Relaxed surfaces of Al2CS (R-3m)

Miller indices refer to the conventional cell with roughly a = 3.4 Å, c = 35.4 Å. A slab's termination, or an adsorbate's site, needn't be the most stable one. Unless it was free, the lattice is the bulk crystal's, which may come from another functional.

A (0001) slab (4 Al, 2 C and 2 S atoms), relaxed in r2SCAN+rVV10:
8
Lattice="3.489 0 0 -1.7445 3.0215 0 0 0 22.348" pbc="T T F"
S 0 0 6.953
Al 1.744 1.007 8.034
C 1.744 1.007 9.954
Al 0 0 10.286
Al 1.744 1.007 12.062
C 0 0 12.394
Al 0 0 14.314
S 1.744 1.007 15.395

A (0001) slab (8 Al, 4 C and 4 S atoms), relaxed in r2SCAN+rVV10 with the first 10 atoms held:
16
Lattice="3.489 0 0 -1.7445 3.0215 0 0 0 33.9993" pbc="T T F"
Al 0 0 10.286
Al 1.744 1.007 12.062
C 0 0 12.392
Al 0 0 14.311
S 1.744 1.007 15.388
S 0 2.014 18.611
Al 0 0 19.688
C 0 0 21.608
Al 0 2.014 21.937
Al 0 0 23.713
S 0 0 6.953
Al 1.744 1.007 8.034
C 1.744 1.007 9.954
C 0 2.014 24.045
Al 0 2.014 25.965
S 0 0 27.046
